Relaxed structures: Pm-3m SrHg(111) on P63mc AlN(11-20)

2 cells of SrHg(111) on 2 of AlN(11-20), with [10-1] along [1-100]; the film is strained by +2.8% and −3.8% in the plane and +0.6% along its normal. The learned potential PET-MAD placed the film on the substrate, for up to three pairs of terminations. DFT then relaxed up to 6 Å on each side of the interface, with the rest of the substrate held and the rest of the film rigid, and the same atoms of each slab alone.

The interface (48 Al, 12 Hg, 48 N and 12 Sr atoms), relaxed in r2SCAN+rVV10:
120
Lattice="0 5.3721 0 -9.9436 0 0 0 0 44.8" pbc="T T F"
N -6.837 0.896 6.719
N -1.865 0.896 6.719
N -9.321 4.478 6.72
N -4.349 4.478 6.72
Al -5.074 0.734 6.89
Al -0.103 0.734 6.89
Al -7.559 4.64 6.887
Al -2.587 4.64 6.887
N -9.352 1.79 8.239
Al -7.456 1.804 8.202
N -4.381 1.79 8.239
Al -2.484 1.804 8.202
N -6.867 3.582 8.237
Al -4.971 3.568 8.201
N -1.895 3.582 8.237
Al 0.001 3.568 8.201
N -6.881 0.905 9.795
Al -4.981 0.891 9.814
N -1.909 0.905 9.795
Al -0.009 0.891 9.814
N -9.366 4.468 9.794
Al -7.466 4.482 9.813
N -4.394 4.468 9.794
Al -2.494 4.482 9.813
N -9.361 1.79 11.347
Al -7.466 1.794 11.349
N -4.389 1.79 11.347
Al -2.494 1.794 11.349
N -6.876 3.582 11.346
Al -4.98 3.579 11.349
N -1.904 3.582 11.346
Al -0.009 3.579 11.349
N -6.878 0.895 12.896
Al -4.98 0.895 12.896
N -1.906 0.895 12.896
Al -0.008 0.895 12.896
N -9.364 4.477 12.896
Al -7.466 4.477 12.896
N -4.392 4.477 12.896
Al -2.494 4.477 12.896
N -9.364 1.791 14.446
Al -7.466 1.791 14.446
N -4.392 1.791 14.446
Al -2.494 1.791 14.446
N -6.878 3.581 14.446
Al -4.98 3.581 14.446
N -1.906 3.581 14.446
Al -0.008 3.581 14.446
N -6.878 0.895 15.997
Al -4.98 0.895 15.997
N -1.906 0.895 15.997
Al -0.008 0.895 15.997
N -9.364 4.477 15.997
Al -7.466 4.477 15.997
N -4.392 4.477 15.997
Al -2.494 4.477 15.997
N -9.364 1.791 17.548
Al -7.466 1.791 17.548
N -4.392 1.791 17.548
Al -2.494 1.791 17.548
N -6.878 3.581 17.548
Al -4.98 3.581 17.548
N -1.906 3.581 17.548
Al -0.008 3.581 17.548
N -6.878 0.902 19.104
Al -4.982 0.897 19.1
N -1.904 0.888 19.091
Al -0.007 0.896 19.104
N -9.365 4.475 19.105
Al -7.468 4.482 19.104
N -4.39 4.479 19.097
Al -2.49 4.47 19.105
N -4.395 1.789 20.647
Al -2.494 1.775 20.64
Al -4.981 3.583 20.641
N -9.36 1.789 20.651
Al -7.467 1.81 20.656
N -6.88 3.604 20.661
N -1.908 3.564 20.651
Al -0.01 3.578 20.663
N -1.877 0.839 22.168
Al -9.926 0.901 22.23
N -6.873 0.923 22.222
Al -4.985 0.898 22.219
Al -2.485 4.434 22.236
N -9.367 4.481 22.23
Al -7.476 4.511 22.231
N -4.381 4.496 22.197
Al -2.509 1.76 23.632
Al -5.035 3.508 23.614
N -9.316 1.834 23.726
N -4.333 1.827 23.683
Al -7.488 1.904 23.721
N -1.927 3.503 23.747
Al -0.087 3.534 23.736
N -6.852 3.644 23.747
Hg -0.644 0.493 25.51
Hg -5.553 1.646 25.874
Sr -7.451 4.524 26.026
Sr -2.487 3.27 26.253
Hg -9.386 2.644 27.845
Hg -4.425 5.216 27.888
Sr -1.045 0.037 28.798
Sr -6.033 2.513 28.893
Hg -2.725 2.683 29.814
Hg -7.707 5.215 29.814
Sr -9.35 2.613 31.138
Sr -4.378 5.299 31.138
Hg -6.035 2.613 32.284
Hg -1.063 5.299 32.284
Sr -2.757 2.613 33.408
Sr -7.729 5.299 33.408
Hg -9.4 2.616 34.612
Hg -4.428 5.303 34.612
Sr -6.11 2.614 35.672
Sr -1.138 5.3 35.672
Hg -2.82 2.615 36.838
Hg -7.791 5.301 36.838
Sr -9.449 2.613 38.044
Sr -4.477 5.299 38.044

The strained slab of Pm-3m SrHg(111) alone (12 Hg and 12 Sr atoms), relaxed in r2SCAN+rVV10:
24
Lattice="0 5.3721 0 -9.9436 0 0 0 0 25.6" pbc="T T F"
Hg -5.891 2.657 6.802
Hg -0.919 5.343 6.802
Sr -2.694 2.657 7.385
Sr -7.666 5.344 7.385
Hg -9.36 2.658 8.553
Hg -4.388 5.344 8.553
Sr -6.071 2.657 9.881
Sr -1.099 5.343 9.881
Hg -2.782 2.657 10.863
Hg -7.754 5.343 10.863
Sr -9.412 2.657 12.076
Sr -4.44 5.343 12.076
Hg -6.097 2.657 13.223
Hg -1.126 5.343 13.223
Sr -2.819 2.657 14.347
Sr -7.791 5.343 14.347
Hg -9.462 2.66 15.551
Hg -4.49 5.346 15.551
Sr -6.172 2.657 16.61
Sr -1.2 5.343 16.61
Hg -2.882 2.659 17.777
Hg -7.854 5.344 17.777
Sr -9.511 2.657 18.983
Sr -4.539 5.343 18.983

The interface (48 Al, 12 Hg, 48 N and 12 Sr atoms), relaxed in r2SCAN+rVV10:
120
Lattice="0 5.3721 0 -9.9436 0 0 0 0 44.8" pbc="T T F"
N -6.837 0.896 6.749
N -1.865 0.896 6.749
N -9.321 4.478 6.75
N -4.349 4.478 6.75
Al -5.074 0.734 6.92
Al -0.103 0.734 6.92
Al -7.559 4.64 6.917
Al -2.587 4.64 6.917
Al -7.456 1.804 8.232
Al -2.484 1.804 8.232
Al -4.971 3.568 8.231
Al 0.001 3.568 8.231
N -9.352 1.79 8.27
N -4.381 1.79 8.27
N -6.867 3.582 8.268
N -1.895 3.582 8.268
N -6.881 0.905 9.825
Al -4.981 0.891 9.844
N -1.909 0.905 9.825
Al -0.009 0.891 9.844
N -9.366 4.468 9.824
Al -7.466 4.482 9.843
N -4.394 4.468 9.824
Al -2.494 4.482 9.843
N -9.361 1.79 11.377
Al -7.466 1.794 11.379
N -4.389 1.79 11.377
Al -2.494 1.794 11.379
N -6.876 3.582 11.377
Al -4.98 3.579 11.379
N -1.904 3.582 11.377
Al -0.009 3.579 11.379
N -6.878 0.895 12.926
Al -4.98 0.895 12.926
N -1.906 0.895 12.926
Al -0.008 0.895 12.926
N -9.364 4.477 12.926
Al -7.466 4.477 12.926
N -4.392 4.477 12.926
Al -2.494 4.477 12.926
N -9.364 1.791 14.477
Al -7.466 1.791 14.477
N -4.392 1.791 14.477
Al -2.494 1.791 14.477
N -6.878 3.581 14.477
Al -4.98 3.581 14.477
N -1.906 3.581 14.477
Al -0.008 3.581 14.477
N -6.878 0.895 16.027
Al -4.98 0.895 16.027
N -1.906 0.895 16.027
Al -0.008 0.895 16.027
N -9.364 4.477 16.027
Al -7.466 4.477 16.027
N -4.392 4.477 16.027
Al -2.494 4.477 16.027
N -9.364 1.791 17.578
Al -7.466 1.791 17.578
N -4.392 1.791 17.578
Al -2.494 1.791 17.578
N -6.878 3.581 17.578
Al -4.98 3.581 17.578
N -1.906 3.581 17.578
Al -0.008 3.581 17.578
N -6.881 0.906 19.148
Al -4.984 0.886 19.119
N -1.91 0.892 19.136
Al -0.012 0.91 19.142
N -9.367 4.489 19.131
Al -7.477 4.485 19.136
N -4.386 4.473 19.11
Al -2.482 4.471 19.131
Al -4.997 3.546 20.601
N -9.372 1.813 20.694
Al -7.482 1.808 20.71
N -4.399 1.758 20.681
Al -2.483 1.768 20.709
N -6.89 3.606 20.701
N -1.897 3.562 20.669
Al -0.003 3.608 20.69
Al -4.989 0.79 22.204
N -4.373 4.404 22.159
Al -2.491 4.424 22.239
N -1.907 0.839 22.259
N -6.881 0.936 22.298
Al -0.012 0.967 22.296
Al -7.465 4.52 22.308
N -9.36 4.552 22.253
Al -5.026 3.208 23.371
N -1.979 3.438 23.716
Al -0.158 3.64 23.69
N -4.401 1.59 23.774
Al -2.549 1.675 23.847
N -9.339 1.963 23.76
Al -7.512 1.97 23.819
N -6.715 3.644 23.785
Sr -5.367 5.288 25.501
Hg -1.881 4.9 25.897
Sr -9.907 1.871 26.125
Hg -6.764 2.215 27.054
Sr -3.351 2.152 27.84
Sr -8.389 4.79 28.105
Hg -5.081 4.818 28.912
Hg -9.907 2.141 29.391
Sr -1.83 4.81 30.244
Sr -6.65 2.134 30.316
Hg -3.445 2.132 31.407
Hg -8.417 4.818 31.407
Sr -0.13 2.132 32.553
Sr -5.102 4.818 32.553
Hg -6.763 2.135 33.736
Hg -1.791 4.821 33.736
Sr -3.481 2.134 34.775
Sr -8.452 4.82 34.775
Hg -0.186 2.135 36.002
Hg -5.158 4.821 36.002
Sr -6.845 2.135 37.171
Sr -1.873 4.821 37.171
Hg -3.659 2.131 38.015
Hg -8.631 4.817 38.015

The strained slab of Pm-3m SrHg(111) alone (12 Hg and 12 Sr atoms), relaxed in r2SCAN+rVV10:
24
Lattice="0 5.3721 0 -9.9436 0 0 0 0 25.6" pbc="T T F"
Sr -0.168 2.28 6.618
Sr -5.14 4.966 6.618
Hg -6.797 2.282 7.823
Hg -1.825 4.968 7.823
Sr -3.507 2.281 8.987
Sr -8.478 4.967 8.987
Hg -0.22 2.282 10.048
Hg -5.191 4.968 10.048
Sr -6.859 2.279 11.256
Sr -1.887 4.965 11.256
Hg -3.577 2.279 12.374
Hg -8.549 4.965 12.374
Sr -0.262 2.279 13.52
Sr -5.234 4.965 13.52
Hg -6.895 2.283 14.703
Hg -1.923 4.969 14.703
Sr -3.613 2.281 15.742
Sr -8.584 4.967 15.742
Hg -0.318 2.283 16.969
Hg -5.29 4.969 16.969
Sr -6.976 2.283 18.139
Sr -2.005 4.969 18.139
Hg -3.791 2.279 18.982
Hg -8.763 4.965 18.982
